Relaxed surfaces of RePtRh2 (P4mm)

Miller indices refer to the conventional cell with roughly a = 2.7 Å, c = 15.6 Å. A slab's termination, or an adsorbate's site, needn't be the most stable one. Unless it was free, the lattice is the bulk crystal's, which may come from another functional.

A (104) slab (8 Pt, 8 Re and 16 Rh atoms), relaxed in RPBE with the first 16 atoms held:
32
Lattice="2.7456 0 0 0 19.2045 0 0 0 21.408" pbc="T T F"
Rh 0 0.139 6.135
Rh 1.373 7.199 6.068
Pt 0 9.715 6.07
Rh 1.373 12.231 6.145
Pt 1.373 16.922 6.058
Rh 1.373 2.615 6.164
Re 0 4.902 6.214
Re 0 14.476 6.202
Re 0 3.363 8.338
Rh 1.373 5.655 8.262
Pt 0 8.148 8.327
Re 0 12.926 8.31
Pt 1.373 15.342 8.322
Rh 1.373 1.009 8.37
Rh 1.373 10.644 8.393
Rh 0 17.818 8.374
Rh 1.373 4.069 10.519
Pt 0 6.549 10.58
Rh 1.373 9.047 10.62
Re 0 11.321 10.626
Pt 1.373 13.713 10.581
Rh 0 16.199 10.623
Rh 1.373 18.642 10.592
Re 0 1.748 10.652
Re 0 0.199 12.708
Re 0 9.754 12.706
Rh 1.373 17.048 12.747
Rh 1.373 2.474 12.793
Pt 0 4.978 12.843
Rh 1.373 7.484 12.832
Pt 1.373 12.077 12.881
Rh 0 14.632 12.854

A (104) slab (8 Pt, 8 Re and 16 Rh atoms), relaxed in RPBE with the first 16 atoms held:
32
Lattice="2.7456 0 0 0 19.2045 0 0 0 21.408" pbc="T T F"
Rh 1.373 2.509 6.143
Pt 0 5.015 6.073
Rh 1.373 7.532 6.066
Pt 1.373 12.122 6.066
Rh 0 14.667 6.056
Rh 1.373 17.092 6.141
Re 0 0.25 6.215
Re 0 9.807 6.205
Re 0 1.793 8.318
Pt 0 6.578 8.329
Rh 1.373 9.074 8.262
Re 0 11.356 8.345
Pt 1.373 13.772 8.334
Rh 0 16.248 8.282
Rh 1.373 18.644 8.285
Rh 1.373 4.085 8.393
Rh 1.373 1.026 10.518
Rh 1.373 10.688 10.508
Re 0 3.375 10.634
Rh 1.373 5.667 10.611
Pt 0 8.181 10.582
Pt 1.373 15.383 10.583
Rh 0 17.837 10.565
Re 0 13.008 10.67
Re 0 4.949 12.692
Re 0 14.533 12.741
Rh 0 0.179 12.782
Rh 1.373 2.643 12.772
Rh 1.373 7.241 12.82
Pt 0 9.758 12.835
Rh 1.373 12.273 12.795
Pt 1.373 16.971 12.875

A (104) slab with N added as an adsorbate (1 N, 16 Pt, 16 Re and 32 Rh atoms), relaxed in RPBE with the first 32 atoms held:
65
Lattice="5.4912 0 0 0 19.2045 0 0 0 21.408" pbc="T T F"
Rh 0 0.139 6.135
Rh 2.746 0.139 6.135
Rh 1.373 7.199 6.068
Rh 4.118 7.199 6.068
Pt 0 9.715 6.07
Pt 2.746 9.715 6.07
Rh 1.373 12.231 6.145
Rh 4.118 12.231 6.145
Pt 1.373 16.922 6.058
Pt 4.118 16.922 6.058
Rh 1.373 2.615 6.164
Rh 4.118 2.615 6.164
Re 0 4.902 6.214
Re 2.746 4.902 6.214
Re 0 14.476 6.202
Re 2.746 14.476 6.202
Re 0 3.363 8.338
Re 2.746 3.363 8.338
Rh 1.373 5.655 8.262
Rh 4.118 5.655 8.262
Pt 0 8.148 8.327
Pt 2.746 8.148 8.327
Re 0 12.926 8.31
Re 2.746 12.926 8.31
Pt 1.373 15.342 8.322
Pt 4.118 15.342 8.322
Rh 1.373 1.009 8.37
Rh 4.118 1.009 8.37
Rh 1.373 10.644 8.393
Rh 4.118 10.644 8.393
Rh 0 17.818 8.374
Rh 2.746 17.818 8.374
Rh 1.373 4.086 10.516
Rh 4.118 4.08 10.517
Pt 2.747 6.556 10.571
Pt 5.489 6.556 10.571
Rh 1.373 9.04 10.618
Rh 4.118 9.052 10.62
Re 0.034 11.325 10.628
Re 2.711 11.325 10.628
Pt 1.373 13.716 10.571
Pt 4.118 13.707 10.57
Rh 0.011 16.211 10.625
Rh 2.735 16.211 10.625
Rh 1.373 18.638 10.571
Rh 4.118 18.651 10.618
Re 0.02 1.749 10.656
Re 2.725 1.749 10.656
Re 0.009 9.756 12.706
Re 2.737 9.756 12.706
Rh 4.118 16.963 12.715
Re 2.818 0.239 12.762
Re 5.419 0.239 12.762
Rh 4.118 2.511 12.787
Rh 1.373 2.586 12.777
Pt 2.75 5.008 12.848
Pt 5.487 5.008 12.847
Rh 1.373 7.486 12.83
Rh 4.118 7.495 12.826
Rh 2.749 14.612 12.841
Rh 5.488 14.612 12.841
Rh 1.373 16.929 12.837
Pt 1.373 12.083 12.883
Pt 4.118 12.071 12.867
N 1.373 18.696 13.823

A (104) slab with N added as an adsorbate (1 N, 16 Pt, 16 Re and 32 Rh atoms), relaxed in RPBE with the first 32 atoms held:
65
Lattice="5.4912 0 0 0 19.2045 0 0 0 21.408" pbc="T T F"
Rh 1.373 2.509 6.143
Rh 4.118 2.509 6.143
Pt 0 5.015 6.073
Pt 2.746 5.015 6.073
Rh 1.373 7.532 6.066
Rh 4.118 7.532 6.066
Pt 1.373 12.122 6.066
Pt 4.118 12.122 6.066
Rh 0 14.667 6.056
Rh 2.746 14.667 6.056
Rh 1.373 17.092 6.141
Rh 4.118 17.092 6.141
Re 0 0.25 6.215
Re 2.746 0.25 6.215
Re 0 9.807 6.205
Re 2.746 9.807 6.205
Re 0 1.793 8.318
Re 2.746 1.793 8.318
Pt 0 6.578 8.329
Pt 2.746 6.578 8.329
Rh 1.373 9.074 8.262
Rh 4.118 9.074 8.262
Re 0 11.356 8.345
Re 2.746 11.356 8.345
Pt 1.373 13.772 8.334
Pt 4.118 13.772 8.334
Rh 0 16.248 8.282
Rh 2.746 16.248 8.282
Rh 1.373 18.644 8.285
Rh 4.118 18.644 8.285
Rh 1.373 4.085 8.393
Rh 4.118 4.085 8.393
Rh 1.373 1.022 10.515
Rh 4.118 1.024 10.513
Rh 1.373 10.673 10.505
Rh 4.118 10.688 10.508
Re 0.024 3.388 10.644
Re 2.721 3.388 10.644
Rh 1.373 5.687 10.612
Pt 0.007 8.174 10.564
Pt 2.739 8.174 10.564
Pt 1.373 15.38 10.575
Pt 4.118 15.371 10.58
Rh 2.748 17.829 10.556
Rh 5.489 17.829 10.556
Rh 4.118 5.675 10.651
Re 0.03 12.999 10.67
Re 2.716 12.999 10.67
Rh 1.373 2.525 12.748
Re 0.031 14.521 12.738
Re 2.715 14.521 12.737
Rh 2.753 0.137 12.774
Rh 5.483 0.137 12.774
Rh 4.118 2.61 12.761
Re 2.816 4.892 12.773
Re 5.421 4.892 12.773
Rh 4.118 7.353 12.76
Pt 0 9.77 12.843
Pt 2.746 9.77 12.843
Rh 1.373 12.245 12.798
Rh 4.118 12.273 12.784
Rh 1.373 7.38 12.883
Pt 4.118 16.931 12.871
Pt 1.373 16.954 12.869
N 1.373 5.618 13.85

A (104) slab with O added as an adsorbate (1 O, 16 Pt, 16 Re and 32 Rh atoms), relaxed in RPBE with the first 32 atoms held:
65
Lattice="5.4912 0 0 0 19.2045 0 0 0 21.408" pbc="T T F"
Rh 0 0.139 6.135
Rh 2.746 0.139 6.135
Rh 1.373 7.199 6.068
Rh 4.118 7.199 6.068
Pt 0 9.715 6.07
Pt 2.746 9.715 6.07
Rh 1.373 12.231 6.145
Rh 4.118 12.231 6.145
Pt 1.373 16.922 6.058
Pt 4.118 16.922 6.058
Rh 1.373 2.615 6.164
Rh 4.118 2.615 6.164
Re 0 4.902 6.214
Re 2.746 4.902 6.214
Re 0 14.476 6.202
Re 2.746 14.476 6.202
Re 0 3.363 8.338
Re 2.746 3.363 8.338
Rh 1.373 5.655 8.262
Rh 4.118 5.655 8.262
Pt 0 8.148 8.327
Pt 2.746 8.148 8.327
Re 0 12.926 8.31
Re 2.746 12.926 8.31
Pt 1.373 15.342 8.322
Pt 4.118 15.342 8.322
Rh 1.373 1.009 8.37
Rh 4.118 1.009 8.37
Rh 1.373 10.644 8.393
Rh 4.118 10.644 8.393
Rh 0 17.818 8.374
Rh 2.746 17.818 8.374
Rh 1.373 4.074 10.512
Rh 4.118 4.083 10.516
Pt 2.746 6.553 10.572
Pt 5.49 6.553 10.572
Rh 1.373 9.036 10.621
Rh 4.118 9.053 10.619
Re 0.036 11.322 10.628
Re 2.71 11.322 10.628
Pt 1.373 13.712 10.569
Pt 4.118 13.705 10.57
Rh 0.009 16.207 10.62
Rh 2.737 16.207 10.62
Rh 1.373 18.638 10.579
Rh 4.118 18.645 10.637
Re 2.772 1.741 10.658
Re 5.465 1.741 10.658
Re 0.003 9.755 12.706
Re 2.743 9.755 12.706
Rh 4.118 16.963 12.715
Re 2.829 0.252 12.772
Re 5.408 0.252 12.772
Rh 4.118 2.509 12.786
Rh 1.373 2.57 12.766
Pt 2.75 5.002 12.846
Pt 5.487 5.002 12.846
Rh 1.373 7.485 12.832
Rh 4.118 7.492 12.827
Rh 0 14.615 12.838
Rh 2.745 14.615 12.838
Rh 1.373 16.971 12.794
Pt 1.373 12.081 12.884
Pt 4.118 12.075 12.865
O 1.373 18.805 13.976

A (104) slab with O added as an adsorbate (1 O, 16 Pt, 16 Re and 32 Rh atoms), relaxed in RPBE with the first 32 atoms held:
65
Lattice="5.4912 0 0 0 19.2045 0 0 0 21.408" pbc="T T F"
Rh 1.373 2.509 6.143
Rh 4.118 2.509 6.143
Pt 0 5.015 6.073
Pt 2.746 5.015 6.073
Rh 1.373 7.532 6.066
Rh 4.118 7.532 6.066
Pt 1.373 12.122 6.066
Pt 4.118 12.122 6.066
Rh 0 14.667 6.056
Rh 2.746 14.667 6.056
Rh 1.373 17.092 6.141
Rh 4.118 17.092 6.141
Re 0 0.25 6.215
Re 2.746 0.25 6.215
Re 0 9.807 6.205
Re 2.746 9.807 6.205
Re 0 1.793 8.318
Re 2.746 1.793 8.318
Pt 0 6.578 8.329
Pt 2.746 6.578 8.329
Rh 1.373 9.074 8.262
Rh 4.118 9.074 8.262
Re 0 11.356 8.345
Re 2.746 11.356 8.345
Pt 1.373 13.772 8.334
Pt 4.118 13.772 8.334
Rh 0 16.248 8.282
Rh 2.746 16.248 8.282
Rh 1.373 18.644 8.285
Rh 4.118 18.644 8.285
Rh 1.373 4.085 8.393
Rh 4.118 4.085 8.393
Rh 1.373 1.028 10.512
Rh 4.118 1.027 10.515
Rh 1.373 10.679 10.506
Rh 4.118 10.689 10.505
Re 2.751 3.397 10.645
Re 5.486 3.397 10.645
Rh 1.373 5.683 10.613
Pt 0.005 8.18 10.564
Pt 2.741 8.18 10.564
Pt 1.373 15.38 10.582
Pt 4.118 15.379 10.577
Rh 2.746 17.832 10.558
Rh 5.49 17.832 10.558
Rh 4.118 5.679 10.665
Re 0.028 13.002 10.671
Re 2.718 13.002 10.671
Rh 1.373 2.544 12.739
Re 2.763 14.525 12.738
Re 5.474 14.525 12.738
Rh 2.751 0.144 12.775
Rh 5.486 0.144 12.775
Rh 4.118 2.616 12.759
Re 2.826 4.885 12.776
Re 5.411 4.885 12.776
Rh 1.373 7.341 12.835
Rh 4.118 7.347 12.771
Pt 0.001 9.768 12.838
Pt 2.744 9.768 12.838
Rh 1.373 12.268 12.805
Rh 4.118 12.257 12.78
Pt 1.373 16.945 12.879
Pt 4.118 16.949 12.87
O 1.373 5.518 13.992

A (104) slab with O added as an adsorbate (1 O, 16 Pt, 16 Re and 32 Rh atoms), relaxed in RPBE with the first 32 atoms held:
65
Lattice="5.4912 0 0 0 19.2045 0 0 0 21.408" pbc="T T F"
Rh 1.373 2.509 6.143
Rh 4.118 2.509 6.143
Pt 0 5.015 6.073
Pt 2.746 5.015 6.073
Rh 1.373 7.532 6.066
Rh 4.118 7.532 6.066
Pt 1.373 12.122 6.066
Pt 4.118 12.122 6.066
Rh 0 14.667 6.056
Rh 2.746 14.667 6.056
Rh 1.373 17.092 6.141
Rh 4.118 17.092 6.141
Re 0 0.25 6.215
Re 2.746 0.25 6.215
Re 0 9.807 6.205
Re 2.746 9.807 6.205
Re 0 1.793 8.318
Re 2.746 1.793 8.318
Pt 0 6.578 8.329
Pt 2.746 6.578 8.329
Rh 1.373 9.074 8.262
Rh 4.118 9.074 8.262
Re 0 11.356 8.345
Re 2.746 11.356 8.345
Pt 1.373 13.772 8.334
Pt 4.118 13.772 8.334
Rh 0 16.248 8.282
Rh 2.746 16.248 8.282
Rh 1.373 18.644 8.285
Rh 4.118 18.644 8.285
Rh 1.373 4.085 8.393
Rh 4.118 4.085 8.393
Rh 1.374 1.019 10.512
Rh 4.117 1.019 10.512
Rh 1.38 10.668 10.502
Rh 4.112 10.668 10.502
Rh 0 17.805 10.546
Re 0 3.367 10.639
Re 2.746 3.368 10.643
Rh 1.371 5.663 10.612
Rh 4.12 5.663 10.612
Pt 0 8.174 10.581
Pt 2.746 8.168 10.58
Re 0 12.932 10.567
Pt 1.353 15.348 10.595
Pt 4.139 15.348 10.595
Rh 2.746 17.821 10.557
Re 2.746 13.006 10.651
Re 0 4.939 12.697
Re 2.746 4.945 12.696
Re 2.746 14.498 12.714
Rh 2.746 0.145 12.779
Rh 0 0.173 12.767
Rh 1.368 2.629 12.771
Rh 4.123 2.629 12.771
Rh 1.372 7.239 12.82
Rh 4.119 7.239 12.82
Pt 0 9.758 12.833
Pt 2.746 9.784 12.816
Rh 1.349 12.295 12.767
Rh 4.142 12.295 12.767
Pt 1.368 16.948 12.837
Pt 4.123 16.948 12.837
Re 0 14.574 13.357
O 0 14.571 15.047
